Relaxed structures from a DFT study of interstitial O near the interface of amorphous HfO2 on amorphous InGaZn4O7

They can include metastable forms and reference structures, such as a clean host or a free molecule. Learned potentials proposed many of the starting structures, and made any amorphous part.

A periodic cell (Ga11Hf40In11O158Zn44, charge -1, net moment 1 μB), relaxed in r2SCAN:
264
Lattice="11 0 0 0 11 0 0 0 26.5684" pbc="T T T"
O 4.389 8.599 0.128
O 10.948 7.112 0.561
O 2.944 6.46 0.656
In 1.464 2.521 0.834
O 6.764 8.953 0.918
O 9.706 9.488 0.887
Zn 0.131 10.789 1.044
Zn 7.338 7.096 1.113
O 6.169 5.541 1.316
Zn 5.899 1.777 1.43
Zn 2.854 8.356 1.445
O 1.862 9.964 1.391
O 1.273 4.478 1.468
O 5.169 10.963 1.521
In 7.976 10.496 1.598
O 10.849 1.571 2.017
Zn 4.423 6.014 1.971
Zn 3.315 0.049 2.12
Zn 10.158 7.922 2.185
O 7.797 1.433 2.313
O 2.622 1.851 2.452
Zn 5.521 9.119 2.508
O 5.399 3.23 2.573
O 8.897 4.125 2.663
Zn 6.92 4.358 2.693
Ga 9.292 2.361 2.773
O 8.415 7.253 2.778
O 4.207 7.793 2.869
Zn 1.464 5.175 3.211
O 3.447 5.399 3.586
O 0.106 6.51 3.647
O 7.024 9.947 3.575
Zn 0.982 1.831 3.698
In 3.73 3.204 3.725
O 10.247 9.177 3.91
O 3.957 10.588 3.987
In 9.033 5.712 4.116
Zn 5.759 0.221 4.379
O 1.709 3.512 4.42
O 9.95 1.886 4.511
O 2.172 8.366 4.545
Zn 8.193 8.707 4.471
O 7.087 4.88 4.611
Ga 3.577 7.014 4.623
Zn 10.128 10.949 4.712
Ga 0.394 7.957 4.768
O 5.022 2.054 5.015
O 1.246 0.299 5.072
Ga 2.72 10.036 5.16
Zn 6.365 3.355 5.461
O 8.268 7.203 5.659
O 5.046 7.395 5.668
Zn 1.038 4.691 5.888
O 10.038 4.966 5.854
Zn 9.554 3.071 6.111
Zn 6.504 6.147 6.079
O 8.855 10.394 6.072
O 2.383 6.093 6.163
O 5.973 10.836 6.373
Ga 1.167 1.367 6.62
O 0.092 7.953 6.577
O 7.759 2.417 6.715
Zn 4.662 1.315 6.759
O 5.339 4.496 6.829
Zn 5.298 8.964 6.783
Ga 7.651 0.5 6.925
O 0.462 3.02 6.918
O 3.256 9.492 6.878
In 9.45 6.586 7.316
Zn 10.171 9.592 7.333
O 2.837 1.128 7.353
Zn 3.702 5.298 7.449
Zn 2.011 7.69 7.537
O 0.051 0.341 7.677
O 7.608 5.553 7.942
In 6.559 3.682 8.405
O 6.248 8.355 8.38
O 5.203 2.05 8.485
Ga 2.656 10.494 8.472
O 7.654 0.279 8.736
Zn 0.674 3.937 8.714
O 10.691 5.614 8.717
O 3.501 6.87 8.667
O 9.325 8.431 8.701
O 1.431 9.133 8.834
O 2.616 4.192 8.893
Zn 3.303 2.405 9.215
Ga 0.237 0.985 9.413
Zn 5.724 0.596 9.625
In 6.712 6.497 9.581
Zn 4.525 8.353 9.571
O 4.187 10.3 9.595
O 2.038 0.837 9.791
O 10.689 2.659 9.797
In 7.628 9.378 9.817
O 5.353 4.897 9.961
In 10.838 8.991 10.215
O 10.066 10.966 10.344
Zn 8.277 1.362 10.427
O 7.377 3.131 10.38
In 3.321 5.63 10.468
Ga 10.257 5.94 10.451
O 8.413 6.136 10.854
O 6.181 8.038 10.888
O 4.071 2.129 11.039
O 6.877 0.048 11.103
O 0.403 7.21 11.089
O 3.49 7.701 11.211
Zn 5.576 3.396 11.347
O 8.951 8.955 11.475
In 3.363 0.008 11.553
Zn 8.415 4.279 11.617
O 10.411 4.59 11.711
Zn 10.784 2.677 11.757
O 1.52 10.021 11.963
O 2.266 4.67 12.058
Zn 1.891 8.147 12.116
O 9.103 1.643 12.297
Zn 9.502 10.685 12.251
Zn 2.745 2.741 12.371
O 4.477 6.177 12.463
Zn 8.369 7.44 12.501
Ga 5.175 7.928 12.531
O 4.754 9.751 12.638
O 1.028 1.916 12.981
Zn 0.588 5.491 13.041
Zn 6.426 10.777 12.963
O 5.285 3.851 13.22
O 3.742 0.976 13.476
O 6.687 7.155 13.45
O 8.202 4.143 13.552
Zn 3.493 5.077 13.718
O 1.493 7.17 13.704
Zn 1.072 10.942 13.723
Zn 6.483 5.204 13.84
O 9.624 6.687 13.839
O 6.609 1.561 13.878
Ga 8.293 2.309 13.874
O 10.231 9.999 13.893
Zn 10.793 8.148 14.319
O 7.19 9.636 14.349
O 2.974 3.247 14.382
O 10.953 4.312 14.636
Zn 4.121 10.276 14.603
Hf 4.85 2.245 14.679
O 4.55 8.196 14.742
O 2.219 9.761 14.899
Hf 1.153 2.737 14.988
O 9.351 1.56 15.191
Hf 9.278 5.292 15.303
Hf 2.624 7.73 15.392
Hf 8.783 10.35 15.396
O 3.048 5.761 15.532
Hf 6.558 7.867 15.515
O 1.006 0.892 15.608
O 7.256 5.897 15.583
O 4.799 0.673 16.033
O 5.076 3.762 16.09
O 0.67 7.933 16.12
O 8.522 8.346 16.114
O 8.215 3.783 16.227
O 7.593 0.47 16.601
O 10.295 10.003 16.646
O 1.853 3.313 16.828
Hf 1.35 10.278 16.858
O 5.396 6.553 17.031
O 5.918 9.1 17.037
O 9.822 6.021 17.102
Hf 8.769 2.103 17.216
Hf 3.393 4.639 17.186
O 2.928 8.755 17.182
Hf 6.606 4.724 17.355
Hf 10.149 8.015 17.463
Hf 5.867 0.063 17.671
O 1.966 0.69 18.096
O 10.272 3.518 18.074
Hf 4.497 7.923 18.182
O 10.162 1.03 18.315
O 7.262 2.845 18.327
O 3.007 6.238 18.41
Hf 0.924 2.293 18.52
O 4.92 4.281 18.547
O 0.418 9.335 18.632
O 7.7 5.819 18.74
O 8.8 8.646 18.932
O 4.721 9.882 18.973
O 7.475 0.243 19.062
O 5.103 1.492 19.228
O 2.33 3.796 19.233
Hf 9.585 5.12 19.178
O 0.257 6.773 19.294
Hf 9.347 10.604 19.573
O 5.633 7.415 19.845
Hf 4.205 3.227 20.106
Hf 1.836 5.662 20.116
Hf 7.212 1.982 20.314
Hf 7.669 7.671 20.287
O 8.652 3.629 20.385
Hf 1.082 8.787 20.398
O 0.635 1.988 20.524
O 2.402 10.312 20.605
Hf 4.368 10.966 20.571
O 2.713 7.554 20.714
O 10.94 4.655 20.758
O 8.983 1.117 20.858
O 8.972 6.385 20.954
O 5.91 3.403 21.131
O 10.872 10.335 21.052
O 3.344 1.663 21.204
O 3.572 4.979 21.231
O 8.35 9.504 21.299
O 6.165 0.515 21.455
Hf 10.013 2.739 21.57
Hf 4.696 7.351 21.684
Hf 1.588 0.73 21.863
O 4.723 9.422 21.893
O 10.958 7.955 22.061
O 6.719 7.959 22.163
O 1.397 5.891 22.345
Hf 10.209 5.882 22.487
O 7.865 2.524 22.694
O 5.757 5.865 22.66
Hf 6.614 10.013 22.706
O 1.713 3.18 22.925
Hf 9.907 9.853 22.861
O 10.831 1.128 22.96
Hf 6.542 4.046 22.993
O 1.582 9.708 23.03
O 10.3 3.922 23.22
Hf 2.925 4.613 23.157
O 3.589 7.293 23.387
Hf 1.557 7.684 23.45
O 8.281 5.464 23.465
O 4.619 3.455 23.637
O 8.292 10.865 23.57
O 2.371 0.953 23.807
O 8.853 8.24 23.782
Hf 7.112 7.062 24.101
O 5.726 0.586 24.249
Hf 0.52 2.447 24.495
O 10.97 6.712 24.49
O 6.079 8.882 24.507
Hf 7.757 1.485 24.659
O 10.754 9.691 24.781
Hf 4.064 1.855 24.861
Zn 9.13 4.125 24.913
O 2.461 5.654 24.855
O 7.173 3.555 24.995
Hf 1.83 10.405 25.039
O 9.539 2.08 25.132
O 5.602 6.098 25.264
O 2.13 8.381 25.286
Hf 3.909 7.136 25.479
O 2.389 2.913 25.56
O 10.98 4.097 25.745
Hf 9.851 8.089 25.651
O 3.664 0.007 25.782
O 8.187 6.995 25.919
O 0.812 0.887 26.057
Hf 5.563 10.165 26.065
O 7.286 0.372 26.327
Zn 5.897 4.382 26.28
O 5.087 2.591 26.393
Hf 1.085 5.645 26.396

A periodic cell (Ga11Hf40In11O158Zn44, charge -1, net moment 1 μB), relaxed in r2SCAN:
264
Lattice="11 0 0 0 11 0 0 0 26.5684" pbc="T T T"
O 4.39 8.595 0.129
O 10.944 7.101 0.549
O 2.947 6.459 0.659
In 1.46 2.503 0.845
O 6.767 8.949 0.92
O 9.71 9.48 0.87
Zn 7.337 7.086 1.114
Zn 0.141 10.774 1.054
O 6.166 5.527 1.311
Zn 5.902 1.772 1.433
O 1.871 9.96 1.416
O 1.28 4.466 1.468
Zn 2.866 8.355 1.454
O 5.171 10.959 1.517
In 7.985 10.486 1.602
O 10.85 1.559 2.022
Zn 4.425 6.007 1.975
Zn 3.324 0.051 2.132
Zn 10.145 7.911 2.176
O 7.799 1.425 2.311
O 2.621 1.847 2.469
Zn 5.543 9.12 2.525
O 5.394 3.218 2.58
O 8.894 4.111 2.677
Zn 6.919 4.346 2.694
Ga 9.293 2.348 2.785
O 8.414 7.24 2.767
O 4.229 7.791 2.872
Zn 1.468 5.174 3.207
O 3.451 5.409 3.602
O 0.106 6.504 3.623
O 7.04 9.952 3.588
Zn 0.98 1.839 3.71
In 3.732 3.204 3.743
O 10.251 9.183 3.897
O 3.976 10.584 3.992
In 9.02 5.72 4.115
Zn 5.774 0.233 4.388
O 1.712 3.526 4.425
O 9.965 1.874 4.52
O 2.172 8.36 4.522
O 7.075 4.878 4.609
Ga 3.596 7.034 4.62
Zn 8.221 8.77 4.564
Ga 0.391 7.951 4.74
Zn 10.163 10.938 4.758
O 5.018 2.058 5.043
O 1.264 0.306 5.093
Ga 2.722 10.028 5.145
Zn 6.369 3.356 5.48
O 8.244 7.202 5.669
O 5.044 7.419 5.69
O 10.035 4.981 5.844
Zn 1.042 4.728 5.891
Zn 9.577 3.083 6.109
Zn 6.499 6.16 6.067
O 8.9 10.331 6.105
O 2.403 6.113 6.212
O 6.021 10.839 6.374
O 0.078 7.902 6.538
Ga 1.178 1.401 6.63
O 7.787 2.415 6.702
Zn 4.688 1.286 6.791
O 5.36 4.546 6.844
Zn 5.321 8.993 6.797
O 3.261 9.463 6.85
Ga 7.715 0.491 6.924
O 0.491 3.066 6.908
In 9.446 6.603 7.325
O 2.838 1.142 7.382
Zn 10.327 9.58 7.424
Zn 3.714 5.311 7.476
Zn 1.997 7.692 7.526
O 10.964 0.467 7.654
O 7.621 5.562 7.986
In 6.599 3.706 8.403
O 6.277 8.344 8.404
Ga 2.68 10.463 8.444
O 5.249 2.105 8.465
O 1.246 9.238 8.615
O 7.712 0.298 8.737
Zn 0.672 3.928 8.716
O 10.662 5.578 8.719
O 9.385 8.405 8.75
O 3.489 6.887 8.784
O 2.631 4.156 8.874
Zn 3.327 2.357 9.206
O 4.356 10.419 9.304
Ga 0.244 0.954 9.42
Zn 5.801 0.669 9.633
In 6.699 6.504 9.613
Zn 4.561 8.453 9.552
O 2.042 0.731 9.828
O 10.741 2.637 9.828
In 7.709 9.38 9.799
O 5.346 4.91 10.024
In 10.972 8.983 10.332
Zn 8.322 1.372 10.419
O 7.388 3.132 10.392
In 3.292 5.547 10.45
Ga 10.251 5.95 10.448
O 10.077 10.924 10.351
O 3.077 8.834 10.733
O 8.404 6.149 10.879
O 6.05 8.027 10.902
O 4.109 2.055 11.002
O 0.535 7.12 11.035
O 6.938 0.019 11.097
Zn 5.573 3.352 11.334
O 8.955 8.902 11.503
In 3.326 10.842 11.485
Zn 8.405 4.291 11.637
O 10.396 4.597 11.72
Zn 10.796 2.685 11.777
O 2.269 4.541 12.029
Zn 2.12 7.977 12.102
O 1.336 9.883 12.065
Zn 9.47 10.66 12.245
O 9.113 1.634 12.296
O 3.813 6.688 12.28
Zn 2.77 2.612 12.375
Zn 8.292 7.423 12.54
Ga 5.149 7.947 12.599
O 4.78 9.77 12.694
Zn 6.444 10.78 12.949
O 1.004 1.878 13.008
Zn 0.62 5.464 13.017
O 5.187 3.958 13.161
O 3.684 0.969 13.42
O 6.563 7.041 13.439
O 8.194 4.121 13.571
Zn 3.522 5.128 13.576
O 1.417 7.183 13.691
O 6.57 1.599 13.808
Zn 1.016 10.942 13.762
Ga 8.289 2.285 13.862
O 9.544 6.708 13.88
O 10.178 10.012 13.914
Zn 6.482 5.1 13.961
Zn 10.767 8.161 14.266
O 7.184 9.577 14.317
O 2.971 3.246 14.395
Hf 4.813 2.24 14.647
O 10.967 4.327 14.626
Zn 4.095 10.288 14.601
O 4.526 8.205 14.763
O 2.198 9.767 14.906
Hf 1.16 2.747 14.99
O 9.319 1.542 15.196
Hf 9.291 5.288 15.318
O 3.084 5.769 15.434
Hf 2.582 7.728 15.385
Hf 8.744 10.322 15.407
Hf 6.521 7.847 15.529
O 0.989 0.905 15.628
O 7.266 5.897 15.615
O 4.773 0.686 16.005
O 5.121 3.767 16.026
O 0.639 7.922 16.106
O 8.224 3.782 16.241
O 8.476 8.347 16.153
O 7.544 0.472 16.573
O 10.275 10.001 16.638
O 1.859 3.336 16.833
Hf 1.331 10.284 16.87
O 5.367 6.539 17.024
O 5.884 9.092 17.03
Hf 3.412 4.656 17.1
O 9.822 6.018 17.121
Hf 8.754 2.085 17.213
O 2.894 8.747 17.184
Hf 6.611 4.708 17.367
Hf 10.128 8.02 17.458
Hf 5.841 0.064 17.665
O 1.962 0.695 18.098
O 10.266 3.511 18.07
Hf 4.465 7.912 18.184
O 10.152 1.025 18.308
O 7.248 2.838 18.325
O 2.981 6.209 18.348
Hf 0.918 2.3 18.524
O 4.893 4.248 18.5
O 0.383 9.354 18.633
O 7.687 5.807 18.745
O 8.786 8.641 18.936
O 7.469 0.24 19.036
O 4.702 9.874 18.963
O 5.088 1.479 19.213
Hf 9.573 5.109 19.182
O 2.304 3.774 19.268
O 0.27 6.801 19.312
Hf 9.346 10.595 19.568
O 5.627 7.41 19.832
Hf 4.186 3.217 20.086
Hf 1.837 5.651 20.098
Hf 7.2 1.969 20.309
Hf 7.659 7.669 20.29
O 8.644 3.619 20.374
Hf 1.069 8.759 20.382
O 0.619 1.975 20.523
O 2.737 7.553 20.645
O 2.389 10.296 20.586
Hf 4.351 10.953 20.564
O 10.934 4.653 20.749
O 8.971 1.103 20.851
O 8.969 6.382 20.947
O 5.896 3.393 21.115
O 10.866 10.322 21.05
O 3.331 1.652 21.193
O 3.584 4.995 21.204
O 8.338 9.498 21.295
O 6.153 0.504 21.442
Hf 9.999 2.726 21.57
Hf 4.686 7.343 21.67
Hf 1.577 0.707 21.851
O 4.709 9.416 21.889
O 10.951 7.957 22.062
O 6.705 7.955 22.16
O 1.401 5.908 22.322
Hf 10.211 5.875 22.477
O 5.748 5.856 22.649
O 7.862 2.517 22.678
Hf 6.595 10.012 22.71
O 1.732 3.218 22.947
Hf 9.887 9.845 22.853
O 10.83 1.129 22.952
Hf 6.54 4.039 22.979
O 1.611 9.704 23.021
Hf 2.949 4.647 23.145
O 10.301 3.918 23.209
O 3.572 7.267 23.37
O 8.276 5.46 23.451
Hf 1.541 7.687 23.458
O 4.621 3.454 23.633
O 8.281 10.863 23.564
O 2.354 0.966 23.799
O 8.838 8.237 23.778
Hf 7.103 7.053 24.096
O 5.725 0.577 24.24
Hf 0.534 2.446 24.489
O 10.959 6.702 24.479
O 6.064 8.872 24.505
Hf 7.755 1.48 24.662
O 10.763 9.665 24.754
Hf 4.059 1.858 24.858
Zn 9.134 4.118 24.903
O 2.458 5.649 24.859
O 7.175 3.551 24.981
Hf 1.832 10.405 25.029
O 9.54 2.076 25.115
O 5.593 6.09 25.255
O 2.135 8.381 25.285
Hf 3.905 7.136 25.478
O 2.393 2.893 25.583
Hf 9.842 8.08 25.646
O 10.982 4.089 25.74
O 3.664 0.003 25.769
O 8.178 6.985 25.912
O 0.806 0.87 26.054
Hf 5.563 10.161 26.068
O 7.292 0.362 26.323
Zn 5.9 4.376 26.272
O 5.101 2.579 26.384
Hf 1.086 5.632 26.401

A periodic cell (Ga11Hf40In11O158Zn44, charge -1, net moment 1 μB), relaxed in r2SCAN:
264
Lattice="11 0 0 0 11 0 0 0 26.5684" pbc="T T T"
O 4.389 8.606 0.139
O 10.948 7.108 0.562
O 2.95 6.466 0.666
In 1.461 2.514 0.846
O 6.772 8.957 0.919
O 9.718 9.486 0.885
Zn 7.346 7.101 1.119
Zn 0.151 10.78 1.053
O 6.181 5.541 1.316
Zn 5.908 1.785 1.427
O 1.278 4.475 1.482
Zn 2.866 8.358 1.466
O 1.868 9.96 1.452
O 5.176 10.971 1.517
In 7.988 10.501 1.591
O 10.859 1.566 2.022
Zn 4.436 6.015 1.973
Zn 3.328 0.059 2.132
Zn 10.179 7.924 2.192
O 7.806 1.437 2.307
O 2.63 1.857 2.466
Zn 5.534 9.135 2.515
O 5.412 3.233 2.578
O 8.912 4.124 2.671
Zn 6.934 4.362 2.696
Ga 9.303 2.358 2.775
O 8.431 7.256 2.784
O 4.237 7.793 2.878
Zn 1.482 5.18 3.223
O 3.466 5.405 3.598
O 7.05 9.955 3.578
Zn 0.99 1.84 3.711
In 3.746 3.206 3.736
O 0.122 6.516 3.657
O 10.263 9.175 3.928
O 3.993 10.584 3.988
In 9.056 5.712 4.123
Zn 5.789 0.238 4.386
O 1.726 3.52 4.435
O 9.967 1.882 4.51
O 2.189 8.36 4.533
Zn 8.212 8.693 4.451
O 7.106 4.894 4.61
Ga 3.608 7.025 4.627
Zn 10.147 10.945 4.732
Ga 0.413 7.957 4.789
O 5.04 2.063 5.029
O 1.275 0.306 5.079
Ga 2.737 10.03 5.14
Zn 6.381 3.37 5.468
O 8.3 7.211 5.67
O 5.068 7.419 5.685
Zn 1.059 4.691 5.907
O 10.065 4.974 5.862
Zn 9.574 3.078 6.103
Zn 6.531 6.166 6.083
O 8.905 10.418 6.121
O 2.407 6.099 6.187
O 6.017 10.85 6.373
Ga 1.201 1.361 6.634
O 0.135 7.958 6.605
O 7.787 2.438 6.711
Zn 4.711 1.32 6.787
O 5.383 4.534 6.829
Zn 5.352 8.996 6.778
O 0.462 2.998 6.919
O 3.262 9.486 6.858
Ga 7.684 0.523 6.951
In 9.482 6.599 7.336
O 2.871 1.169 7.383
Zn 3.727 5.277 7.446
Zn 10.185 9.583 7.388
Zn 2.062 7.678 7.558
O 0.172 0.273 7.716
O 7.639 5.57 7.962
In 6.613 3.71 8.406
O 6.34 8.361 8.367
Ga 2.724 10.507 8.441
O 5.269 2.111 8.466
Zn 0.673 3.9 8.72
O 10.678 5.564 8.73
O 3.555 6.826 8.714
O 7.714 0.314 8.756
O 9.408 8.413 8.766
O 2.622 4.152 8.862
O 1.526 9.109 8.901
Zn 3.35 2.382 9.22
O 4.331 10.435 9.407
Ga 0.266 0.928 9.452
Zn 4.61 8.435 9.494
In 6.72 6.51 9.591
Zn 5.74 0.73 9.739
O 2.065 0.768 9.849
O 10.715 2.608 9.806
In 7.686 9.403 9.812
O 5.367 4.922 10.013
O 10.061 10.919 10.348
Zn 8.32 1.379 10.417
O 7.4 3.142 10.392
In 3.306 5.571 10.429
In 10.942 8.979 10.371
Ga 10.242 5.925 10.456
O 3.07 8.605 10.693
O 8.402 6.136 10.879
O 6.083 8.024 10.886
O 4.157 2.086 10.998
O 6.929 0.032 11.123
O 0.466 7.113 11.095
Zn 5.588 3.396 11.345
O 8.931 8.907 11.507
In 3.245 10.768 11.472
Zn 8.401 4.285 11.655
O 10.394 4.571 11.722
Zn 10.798 2.667 11.766
O 2.283 4.543 12.011
O 1.313 9.914 12.062
Zn 2.024 7.957 12.153
O 9.114 1.633 12.297
O 3.822 6.68 12.273
Zn 9.456 10.662 12.255
Zn 2.795 2.596 12.358
Zn 8.293 7.414 12.537
Ga 5.171 7.911 12.571
O 4.714 9.709 12.629
Zn 6.37 10.775 12.95
O 1.021 1.9 12.998
Zn 0.621 5.435 13.019
O 5.191 3.967 13.174
O 3.722 0.941 13.404
O 6.563 7.036 13.448
O 8.192 4.116 13.585
Zn 3.518 5.12 13.569
O 1.389 7.142 13.749
Zn 0.985 10.925 13.745
O 6.566 1.593 13.811
Ga 8.284 2.277 13.863
O 9.523 6.698 13.892
O 10.133 9.989 13.926
Zn 6.481 5.094 13.989
Zn 10.741 8.149 14.296
O 7.119 9.589 14.328
O 2.979 3.229 14.384
O 10.962 4.317 14.637
Zn 4.065 10.276 14.594
Hf 4.814 2.229 14.653
O 4.506 8.219 14.784
O 2.177 9.751 14.913
Hf 1.162 2.736 14.978
O 9.303 1.536 15.201
Hf 9.287 5.28 15.329
O 3.091 5.762 15.431
Hf 2.573 7.723 15.411
Hf 8.703 10.323 15.404
Hf 6.491 7.846 15.539
O 0.97 0.896 15.614
O 7.258 5.899 15.63
O 4.753 0.683 16.015
O 5.124 3.761 16.035
O 0.624 7.957 16.134
O 8.451 8.352 16.147
O 8.217 3.782 16.253
O 7.516 0.489 16.572
O 10.23 10.019 16.651
O 1.863 3.325 16.827
Hf 1.297 10.281 16.861
O 5.354 6.542 17.032
O 5.873 9.092 17.047
Hf 3.412 4.648 17.096
O 9.816 6.029 17.128
Hf 8.742 2.08 17.219
O 2.874 8.747 17.207
Hf 6.605 4.71 17.378
Hf 10.091 8.035 17.459
Hf 5.824 0.066 17.671
O 1.942 0.688 18.09
O 10.267 3.521 18.075
Hf 4.45 7.915 18.198
O 10.144 1.039 18.317
O 7.245 2.848 18.338
O 2.968 6.202 18.341
Hf 0.915 2.302 18.521
O 4.888 4.251 18.507
O 0.338 9.371 18.647
O 7.684 5.813 18.757
O 8.758 8.647 18.939
O 7.47 0.249 19.034
O 4.695 9.874 18.977
O 5.081 1.479 19.219
Hf 9.571 5.108 19.187
O 2.302 3.771 19.271
O 0.276 6.816 19.334
Hf 9.347 10.597 19.568
O 5.621 7.407 19.84
Hf 4.183 3.218 20.091
Hf 1.841 5.654 20.094
Hf 7.199 1.97 20.313
Hf 7.651 7.663 20.295
O 8.643 3.623 20.383
Hf 1.059 8.754 20.378
O 0.618 1.976 20.526
O 2.743 7.557 20.633
O 2.383 10.294 20.584
Hf 4.345 10.954 20.573
O 10.934 4.655 20.753
O 8.971 1.104 20.857
O 8.972 6.386 20.952
O 5.894 3.395 21.12
O 10.865 10.323 21.058
O 3.325 1.652 21.199
O 3.583 5.001 21.207
O 8.336 9.5 21.303
O 6.152 0.504 21.445
Hf 10.001 2.727 21.572
Hf 4.681 7.348 21.675
Hf 1.573 0.704 21.849
O 4.705 9.419 21.899
O 10.948 7.965 22.072
O 6.702 7.957 22.166
O 1.401 5.92 22.327
Hf 10.215 5.876 22.475
O 7.859 2.518 22.684
O 5.742 5.86 22.66
Hf 6.595 10.013 22.712
Hf 9.88 9.85 22.854
O 10.83 1.133 22.957
O 1.733 3.236 22.958
Hf 6.539 4.044 22.98
O 1.62 9.709 23.026
O 10.3 3.92 23.213
Hf 2.953 4.662 23.151
O 3.565 7.27 23.375
O 8.275 5.466 23.453
Hf 1.535 7.695 23.467
O 4.621 3.462 23.637
O 8.277 10.867 23.57
O 2.352 0.978 23.799
O 8.832 8.246 23.79
Hf 7.103 7.056 24.102
O 5.721 0.583 24.245
Hf 0.536 2.454 24.49
O 10.958 6.706 24.491
O 6.057 8.875 24.51
Hf 7.756 1.491 24.659
O 10.765 9.666 24.755
Hf 4.058 1.867 24.859
Zn 9.135 4.126 24.906
O 2.458 5.658 24.87
O 7.175 3.56 24.984
Hf 1.831 10.415 25.024
O 9.54 2.083 25.12
O 5.591 6.101 25.266
O 2.136 8.392 25.294
Hf 3.904 7.149 25.484
O 2.393 2.902 25.588
O 10.983 4.094 25.749
Hf 9.845 8.084 25.651
O 3.66 0.011 25.773
O 8.183 6.985 25.919
O 0.809 0.875 26.057
Hf 5.56 10.17 26.065
O 7.288 0.373 26.322
Zn 5.902 4.386 26.276
O 5.098 2.592 26.386
Hf 1.087 5.637 26.41
